Relaxed structures from a DFT study of As on Ge's site at the 90° Shockley partial in Ge (Fd-3m)

They can include metastable forms and reference structures, such as a clean host or a free molecule. Learned potentials proposed many of the starting structures, and made any amorphous part.

The defect in the dipole's cell (AsGe575, charge -1), relaxed in r2SCAN:
576
Lattice="19.6782 -19.7375 0.0104 21.9969 19.7375 -0.0297 0 0 16.0607" pbc="T T T"
Ge 20.509 -16.856 0.011
Ge 22.789 -16.017 0.013
Ge 15.735 -13.571 0.01
Ge 22.698 -13.558 0.01
Ge 18.053 -12.741 0.011
Ge 24.976 -12.689 0.008
Ge 11.009 -10.306 0.015
Ge 18.022 -10.275 0.01
Ge 24.951 -10.246 0.006
Ge 20.343 -9.453 0.009
Ge 20.371 -6.993 0.014
Ge 27.273 -6.984 -0.001
Ge 15.731 -6.162 0.005
Ge 22.693 -6.166 0.01
Ge 29.575 -6.173 0.008
Ge 8.615 -6.147 0.009
Ge 8.531 -3.669 -0.002
Ge 15.833 -3.692 0.009
Ge 22.794 -3.708 0.017
Ge 29.615 -3.72 0.026
Ge 3.834 -2.878 0.018
Ge 18.205 -2.883 0.01
Ge 25.115 -2.872 0.014
Ge 18.516 -0.429 0.019
Ge 25.396 -0.427 0.018
Ge 1.135 0.414 0.024
Ge 20.847 0.413 0.006
Ge 28.178 2.795 -0.012
Ge 35.524 2.811 -0.008
Ge 7.674 2.918 -0.004
Ge 21.15 2.866 0.01
Ge 14.356 3.016 0.021
Ge 30.603 3.562 0.026
Ge 23.498 3.698 0.009
Ge 37.825 3.701 -0.013
Ge 16.66 3.76 0.009
Ge 30.646 6.069 0.01
Ge 16.723 6.196 0.008
Ge 23.612 6.16 0.005
Ge 32.996 6.924 -0.016
Ge 19.028 7.002 0.003
Ge 25.954 6.97 0.01
Ge 25.985 9.439 0
Ge 12.162 9.461 -0.015
Ge 19.051 9.45 0
Ge 14.466 10.248 0.02
Ge 21.354 10.279 -0.007
Ge 28.319 10.254 0.007
Ge 14.442 12.678 0.048
Ge 21.319 12.736 -0.014
Ge 28.293 12.734 -0.007
Ge 16.726 13.505 -0.023
Ge 23.624 13.562 -0.014
Ge 23.529 16.023 -0.018
Ge 18.904 16.831 -0.023
Ge 31.932 -2.991 0.126
Ge 3.5 -0.414 0.079
Ge 7.95 0.449 0.072
Ge 13.919 0.638 0.28
Ge 32.462 -0.643 0.635
Ge 11.602 0.649 1.312
Ge 34.778 -0.627 1.697
Ge 11.041 3.003 1.846
Ge 12.199 -6.085 1.946
Ge 12.235 -3.579 1.879
Ge 8.718 7.073 1.939
Ge 17.049 -16.856 2.013
Ge 19.343 -16.016 2.019
Ge 19.237 -13.559 2.016
Ge 26.127 -13.523 2
Ge 14.503 -12.799 2.015
Ge 21.539 -12.732 2.015
Ge 14.502 -10.303 2.009
Ge 21.504 -10.275 2.013
Ge 28.38 -10.242 1.983
Ge 16.84 -9.468 2.02
Ge 30.692 -9.484 1.997
Ge 9.841 -9.441 2.024
Ge 23.806 -9.438 2.015
Ge 30.684 -7.063 2.001
Ge 16.873 -6.989 2.026
Ge 23.833 -6.987 2.016
Ge 9.847 -6.931 2.013
Ge 19.216 -6.174 2.023
Ge 26.142 -6.167 2.007
Ge 5.039 -3.69 2.031
Ge 19.32 -3.708 2.033
Ge 26.23 -3.715 2.012
Ge 35.227 -3.013 1.991
Ge 21.664 -2.877 2.024
Ge 28.536 -2.896 2.041
Ge 7.36 -2.828 2.045
Ge 14.678 -2.819 1.994
Ge 21.908 -0.42 2.038
Ge 28.751 -0.433 1.963
Ge 24.253 0.418 2.002
Ge 39.379 0.419 1.972
Ge 4.269 2.887 2.013
Ge 17.718 2.874 2.021
Ge 24.643 2.862 2.014
Ge 34.168 3.525 1.986
Ge 20.04 3.701 2.02
Ge 27.036 3.653 2.007
Ge 6.512 3.771 1.981
Ge 13.272 3.897 2.002
Ge 34.16 6.047 1.989
Ge 27.124 6.132 2.014
Ge 20.148 6.158 2.011
Ge 13.301 6.303 2.012
Ge 29.49 6.914 2.034
Ge 15.613 7.029 2.017
Ge 22.468 6.991 2.011
Ge 29.51 9.42 2.012
Ge 15.617 9.455 2.023
Ge 22.503 9.453 2.005
Ge 17.908 10.277 2.007
Ge 24.825 10.278 2.005
Ge 17.871 12.721 2
Ge 24.799 12.744 1.999
Ge 20.158 13.552 1.996
Ge 27.119 13.578 2.001
Ge 20.06 16.002 1.983
Ge 22.337 16.845 1.987
Ge 22.025 19.308 1.993
Ge 32.977 -6.283 2.088
Ge 32.965 -3.861 2.136
Ge 15.174 -0.387 2.09
Ge 4.674 0.435 2.086
Ge 17.488 0.418 2.051
Ge 31.705 2.75 2.094
Ge 7.088 -0.355 2.198
Ge 31.062 0.349 2.359
Ge 11.742 -0.357 3.615
Ge 35.775 0.351 3.792
Ge 11.132 -2.766 3.915
Ge 38.187 -0.44 3.918
Ge 9.887 3.858 3.866
Ge 9.874 6.282 3.923
Ge 20.516 -16.852 4.026
Ge 22.794 -16.009 4.029
Ge 15.729 -13.587 4.016
Ge 22.693 -13.559 4.023
Ge 18.049 -12.752 4.021
Ge 24.98 -12.726 4.018
Ge 11.006 -10.31 4.026
Ge 18.023 -10.286 4.022
Ge 24.941 -10.282 4.017
Ge 20.344 -9.461 4.022
Ge 27.233 -9.462 4
Ge 13.334 -9.435 4.008
Ge 20.377 -6.999 4.024
Ge 27.235 -7.035 4.012
Ge 13.35 -6.93 3.988
Ge 29.544 -6.3 4.008
Ge 22.696 -6.166 4.023
Ge 8.684 -6.058 4.03
Ge 15.711 -6.135 4.031
Ge 29.569 -3.895 4.015
Ge 36.339 -3.771 4.026
Ge 15.784 -3.654 4.043
Ge 22.798 -3.708 4.023
Ge 8.675 -3.536 4.025
Ge 3.807 -2.889 4.028
Ge 18.176 -2.867 4.042
Ge 25.12 -2.881 4.017
Ge 3.48 -0.424 4.033
Ge 25.337 -0.423 4.008
Ge 1.154 0.424 4.004
Ge 27.657 0.378 3.967
Ge 28.158 2.81 4.043
Ge 35.49 2.82 3.964
Ge 14.294 2.906 3.987
Ge 21.157 2.868 4.029
Ge 7.623 3.018 4.016
Ge 16.608 3.704 4.025
Ge 23.505 3.703 4.02
Ge 37.812 3.682 3.981
Ge 16.703 6.156 4.021
Ge 23.619 6.169 4.018
Ge 32.997 6.918 4.007
Ge 19.012 6.979 4.017
Ge 25.962 6.987 4.013
Ge 12.161 7.076 4.014
Ge 19.042 9.43 4.009
Ge 12.155 9.496 4.017
Ge 26.002 9.463 4.011
Ge 14.471 10.242 4.034
Ge 21.344 10.267 4.013
Ge 28.342 10.293 4.01
Ge 21.312 12.724 4.004
Ge 28.341 12.79 4.003
Ge 16.723 13.523 4.014
Ge 23.614 13.551 4.004
Ge 23.511 16.009 3.994
Ge 18.908 16.845 3.987
Ge 18.471 -0.414 4.114
Ge 14.035 0.444 4.071
Ge 20.831 0.416 4.07
Ge 30.607 3.565 4.133
Ge 30.643 6.071 4.074
Ge 14.455 12.663 4.061
Ge 31.803 -3.006 4.15
Ge 8.053 0.63 4.302
Ge 31.233 -0.652 4.66
Ge 10.361 0.642 5.347
Ge 28.933 -0.639 5.764
Ge 34.911 -0.447 5.916
Ge 39.355 0.407 5.931
Ge 10.922 2.985 5.874
Ge 17.022 -16.866 6.024
Ge 19.324 -16.03 6.031
Ge 19.226 -13.569 6.033
Ge 26.125 -13.508 6.04
Ge 14.554 -12.746 6.025
Ge 21.531 -12.742 6.033
Ge 14.528 -10.267 6.014
Ge 21.495 -10.285 6.033
Ge 28.387 -10.255 6.002
Ge 23.798 -9.456 6.025
Ge 30.688 -9.458 6.035
Ge 9.838 -9.448 6.035
Ge 16.861 -9.45 6.027
Ge 16.891 -6.98 6.026
Ge 23.819 -7.007 6.03
Ge 30.683 -7.038 6.038
Ge 9.844 -6.942 6.035
Ge 19.233 -6.168 6.031
Ge 26.125 -6.199 6.021
Ge 12.191 -6.095 6.011
Ge 26.189 -3.762 6.026
Ge 5.021 -3.712 6.026
Ge 19.342 -3.707 6.034
Ge 12.22 -3.593 5.99
Ge 28.494 -3.018 6.004
Ge 21.689 -2.873 6.035
Ge 35.175 -2.919 6.008
Ge 7.322 -2.823 6.02
Ge 24.316 0.42 6.041
Ge 4.272 2.9 6.026
Ge 17.702 2.868 6.039
Ge 24.634 2.873 6.032
Ge 13.232 3.745 6.002
Ge 20.033 3.697 6.032
Ge 27.007 3.682 6.031
Ge 34.315 3.658 6.012
Ge 6.521 3.794 6.044
Ge 34.232 6.135 6.008
Ge 13.268 6.191 6.008
Ge 20.143 6.158 6.028
Ge 27.11 6.153 6.027
Ge 15.578 6.981 6.026
Ge 22.467 6.984 6.026
Ge 29.464 6.961 6.046
Ge 8.733 7.051 5.959
Ge 15.601 9.417 6.033
Ge 22.502 9.446 6.02
Ge 29.498 9.448 6.025
Ge 17.9 10.244 6.016
Ge 24.823 10.266 6.021
Ge 17.875 12.687 6.006
Ge 24.793 12.733 6.012
Ge 20.154 13.554 6.008
Ge 27.111 13.56 6.01
Ge 20.068 16.012 5.997
Ge 22.347 16.851 6.001
Ge 22.043 19.318 5.975
Ge 32.985 -6.269 6.07
Ge 32.958 -3.847 6.11
Ge 14.629 -2.817 6.075
Ge 6.806 -0.385 6.129
Ge 21.979 -0.42 6.052
Ge 4.504 0.432 6.066
Ge 17.302 0.427 6.118
Ge 31.991 2.792 6.118
Ge 14.882 -0.349 6.218
Ge 32.624 0.375 6.358
Ge 10.227 -0.389 7.625
Ge 10.852 -2.803 7.92
Ge 27.959 0.339 7.881
Ge 36.042 0.376 7.907
Ge 9.888 3.845 7.915
Ge 20.507 -16.856 8.042
Ge 22.788 -16.018 8.043
Ge 15.738 -13.567 8.039
Ge 22.698 -13.559 8.04
Ge 18.056 -12.738 8.042
Ge 24.976 -12.691 8.039
Ge 11.01 -10.3 8.044
Ge 18.024 -10.271 8.041
Ge 24.95 -10.248 8.036
Ge 13.347 -9.457 8.024
Ge 20.346 -9.449 8.041
Ge 27.252 -9.429 8.011
Ge 13.378 -6.968 8.003
Ge 20.378 -6.987 8.044
Ge 27.274 -6.99 8.027
Ge 15.733 -6.16 8.036
Ge 22.703 -6.161 8.04
Ge 29.582 -6.193 8.044
Ge 8.614 -6.146 8.04
Ge 36.336 -3.799 7.986
Ge 8.53 -3.668 8.03
Ge 15.834 -3.69 8.039
Ge 22.811 -3.699 8.045
Ge 29.621 -3.749 8.047
Ge 3.833 -2.878 8.048
Ge 18.207 -2.879 8.042
Ge 25.146 -2.874 8.035
Ge 25.529 -0.43 7.983
Ge 38.347 -0.437 7.974
Ge 20.865 0.414 8.045
Ge 28.213 2.809 7.995
Ge 35.53 2.816 8.02
Ge 7.673 2.918 8.026
Ge 21.154 2.867 8.042
Ge 23.502 3.697 8.043
Ge 37.83 3.703 8.017
Ge 16.656 3.763 8.041
Ge 30.652 6.088 8.034
Ge 16.72 6.198 8.04
Ge 23.612 6.159 8.037
Ge 9.865 6.267 7.968
Ge 33.002 6.932 8.014
Ge 12.164 7.04 8.011
Ge 19.025 7.005 8.034
Ge 25.956 6.964 8.043
Ge 25.986 9.436 8.033
Ge 12.161 9.461 8.015
Ge 19.049 9.453 8.03
Ge 14.468 10.238 8.039
Ge 21.352 10.281 8.025
Ge 28.318 10.255 8.038
Ge 21.318 12.738 8.018
Ge 28.292 12.734 8.024
Ge 16.726 13.503 8.002
Ge 23.622 13.565 8.019
Ge 23.527 16.025 8.014
Ge 18.906 16.833 8
Ge 3.498 -0.414 8.109
Ge 18.524 -0.426 8.054
Ge 1.132 0.414 8.056
Ge 7.949 0.45 8.103
Ge 14.352 3.016 8.052
Ge 30.623 3.589 8.054
Ge 14.445 12.664 8.058
Ge 31.935 -2.995 8.152
Ge 13.907 0.639 8.313
Ge 32.5 -0.644 8.621
Ge 11.595 0.652 9.346
Ge 34.786 -0.641 9.728
Ge 12.234 -3.58 9.909
Ge 11.037 3.005 9.877
Ge 17.048 -16.857 10.045
Ge 19.238 -13.558 10.047
Ge 26.126 -13.524 10.031
Ge 14.511 -12.793 10.046
Ge 21.54 -12.731 10.046
Ge 14.507 -10.298 10.04
Ge 21.507 -10.273 10.044
Ge 28.379 -10.242 10.016
Ge 30.692 -9.489 10.034
Ge 23.811 -9.435 10.046
Ge 30.688 -7.069 10.04
Ge 23.841 -6.982 10.046
Ge 9.845 -6.931 10.042
Ge 26.152 -6.162 10.038
Ge 12.199 -6.085 9.976
Ge 26.254 -3.708 10.043
Ge 35.244 -3.025 10.013
Ge 14.677 -2.818 10.024
Ge 21.986 -0.419 10.048
Ge 28.854 -0.448 10.017
Ge 24.374 0.403 10.01
Ge 39.371 0.417 10.008
Ge 4.267 2.887 10.044
Ge 24.665 2.857 10.038
Ge 34.185 3.538 10.017
Ge 27.064 3.626 10.039
Ge 20.039 3.702 10.049
Ge 6.511 3.771 10.012
Ge 13.268 3.898 10.033
Ge 27.136 6.114 10.041
Ge 34.168 6.056 10.018
Ge 20.146 6.16 10.041
Ge 13.298 6.304 10.044
Ge 15.609 7.032 10.047
Ge 22.467 6.991 10.041
Ge 8.717 7.073 9.971
Ge 29.511 9.419 10.042
Ge 22.502 9.453 10.035
Ge 17.906 10.279 10.037
Ge 24.824 10.276 10.035
Ge 17.868 12.723 10.029
Ge 24.798 12.744 10.029
Ge 20.155 13.555 10.026
Ge 27.118 13.577 10.032
Ge 20.056 16.005 10.013
Ge 22.334 16.847 10.017
Ge 22.02 19.309 10.026
Ge 19.342 -16.016 10.05
Ge 16.845 -9.462 10.051
Ge 9.841 -9.441 10.054
Ge 16.879 -6.983 10.056
Ge 32.99 -6.316 10.099
Ge 19.224 -6.169 10.054
Ge 33 -3.909 10.127
Ge 5.037 -3.691 10.062
Ge 19.332 -3.701 10.06
Ge 21.683 -2.873 10.051
Ge 28.57 -2.904 10.066
Ge 7.357 -2.828 10.075
Ge 15.171 -0.385 10.117
Ge 4.672 0.435 10.117
Ge 17.485 0.421 10.078
Ge 31.732 2.771 10.11
Ge 17.717 2.877 10.051
Ge 29.497 6.913 10.065
Ge 15.614 9.458 10.052
Ge 7.086 -0.356 10.228
Ge 31.168 0.362 10.362
Ge 11.738 -0.358 11.645
Ge 35.759 0.346 11.831
Ge 11.13 -2.767 11.945
Ge 9.885 3.859 11.898
Ge 15.73 -13.589 12.048
Ge 24.981 -12.722 12.049
Ge 24.945 -10.276 12.049
Ge 27.237 -9.452 12.033
Ge 13.336 -9.434 12.039
Ge 27.244 -7.021 12.047
Ge 13.352 -6.929 12.018
Ge 29.553 -6.28 12.047
Ge 29.621 -3.866 12.045
Ge 25.132 -2.884 12.046
Ge 38.176 -0.439 11.956
Ge 1.151 0.423 12.036
Ge 27.731 0.353 12.027
Ge 35.487 2.818 12
Ge 14.292 2.907 12.016
Ge 7.622 3.018 12.047
Ge 23.514 3.694 12.043
Ge 37.81 3.679 12.015
Ge 23.623 6.161 12.043
Ge 9.873 6.282 11.955
Ge 33.001 6.918 12.038
Ge 19.01 6.981 12.047
Ge 25.969 6.973 12.041
Ge 12.161 7.075 12.048
Ge 19.039 9.432 12.039
Ge 26.004 9.453 12.036
Ge 21.342 10.267 12.042
Ge 28.343 10.288 12.042
Ge 21.308 12.725 12.034
Ge 28.34 12.785 12.033
Ge 16.723 13.521 12.047
Ge 23.611 13.551 12.033
Ge 23.506 16.009 12.025
Ge 18.907 16.847 12.019
Ge 20.516 -16.851 12.057
Ge 22.794 -16.008 12.061
Ge 22.695 -13.556 12.054
Ge 18.05 -12.753 12.052
Ge 11.008 -10.309 12.057
Ge 18.025 -10.285 12.053
Ge 20.347 -9.46 12.052
Ge 20.382 -6.998 12.055
Ge 22.702 -6.163 12.053
Ge 8.684 -6.061 12.061
Ge 15.714 -6.133 12.06
Ge 36.341 -3.775 12.059
Ge 15.788 -3.651 12.07
Ge 22.806 -3.707 12.055
Ge 8.672 -3.538 12.055
Ge 31.89 -3.045 12.141
Ge 3.803 -2.889 12.059
Ge 18.182 -2.866 12.068
Ge 3.478 -0.424 12.065
Ge 18.493 -0.412 12.125
Ge 25.39 -0.434 12.067
Ge 14.031 0.445 12.098
Ge 20.865 0.412 12.077
Ge 28.183 2.801 12.094
Ge 21.163 2.867 12.052
Ge 16.605 3.708 12.054
Ge 30.65 6.068 12.105
Ge 16.7 6.161 12.052
Ge 12.155 9.494 12.052
Ge 14.471 10.242 12.068
Ge 14.454 12.662 12.094
Ge 30.626 3.561 12.161
Ge 8.053 0.629 12.332
Ge 31.335 -0.708 12.588
Ge 10.361 0.641 13.378
As 29.067 -0.561 13.881
Ge 10.922 2.984 13.904
Ge 14.527 -10.271 14.044
Ge 28.387 -10.253 14.034
Ge 12.193 -6.095 14.042
Ge 12.222 -3.592 14.018
Ge 28.531 -2.962 14.023
Ge 35.182 -2.921 14.046
Ge 7.32 -2.825 14.05
Ge 34.891 -0.453 13.957
Ge 39.352 0.406 13.965
Ge 13.233 3.743 14.033
Ge 34.308 3.651 14.047
Ge 34.23 6.129 14.04
Ge 13.268 6.189 14.039
Ge 8.733 7.052 13.99
Ge 22.502 9.442 14.046
Ge 17.9 10.244 14.048
Ge 24.824 10.262 14.046
Ge 17.873 12.687 14.04
Ge 24.792 12.729 14.038
Ge 20.152 13.554 14.039
Ge 27.111 13.558 14.039
Ge 20.064 16.012 14.031
Ge 22.344 16.85 14.033
Ge 22.04 19.317 14.008
Ge 17.021 -16.867 14.058
Ge 19.324 -16.03 14.063
Ge 19.228 -13.568 14.063
Ge 26.125 -13.508 14.071
Ge 14.553 -12.75 14.056
Ge 21.533 -12.738 14.063
Ge 21.5 -10.279 14.063
Ge 16.86 -9.452 14.057
Ge 30.686 -9.455 14.067
Ge 9.839 -9.45 14.067
Ge 23.805 -9.443 14.056
Ge 16.891 -6.982 14.056
Ge 23.831 -6.99 14.062
Ge 30.684 -7.033 14.073
Ge 9.845 -6.943 14.065
Ge 32.988 -6.275 14.112
Ge 19.233 -6.17 14.06
Ge 26.142 -6.168 14.056
Ge 5.02 -3.713 14.055
Ge 19.341 -3.708 14.061
Ge 26.208 -3.719 14.064
Ge 21.687 -2.875 14.063
Ge 14.632 -2.817 14.104
Ge 21.973 -0.422 14.075
Ge 4.505 0.432 14.095
Ge 17.315 0.425 14.136
Ge 24.303 0.417 14.073
Ge 4.272 2.9 14.057
Ge 17.704 2.869 14.064
Ge 24.634 2.868 14.062
Ge 20.036 3.694 14.057
Ge 27.009 3.678 14.071
Ge 6.521 3.795 14.075
Ge 27.112 6.148 14.06
Ge 20.145 6.156 14.055
Ge 15.577 6.986 14.06
Ge 22.47 6.98 14.052
Ge 29.468 6.952 14.08
Ge 15.599 9.425 14.071
Ge 29.5 9.441 14.057
Ge 32.972 -3.859 14.15
Ge 6.807 -0.386 14.159
Ge 14.889 -0.348 14.238
Ge 31.986 2.774 14.154
Ge 32.597 0.354 14.406
Ge 10.229 -0.39 15.655
Ge 10.853 -2.803 15.949
Ge 27.764 0.342 15.942
Ge 36.038 0.377 15.932
Ge 9.89 3.844 15.945
Ge 27.251 -9.425 16.04
Ge 13.378 -6.971 16.034
Ge 36.332 -3.797 16.029
Ge 38.343 -0.439 16.008
Ge 9.867 6.266 15.998
Ge 12.166 7.039 16.041
Ge 13.345 -9.46 16.054
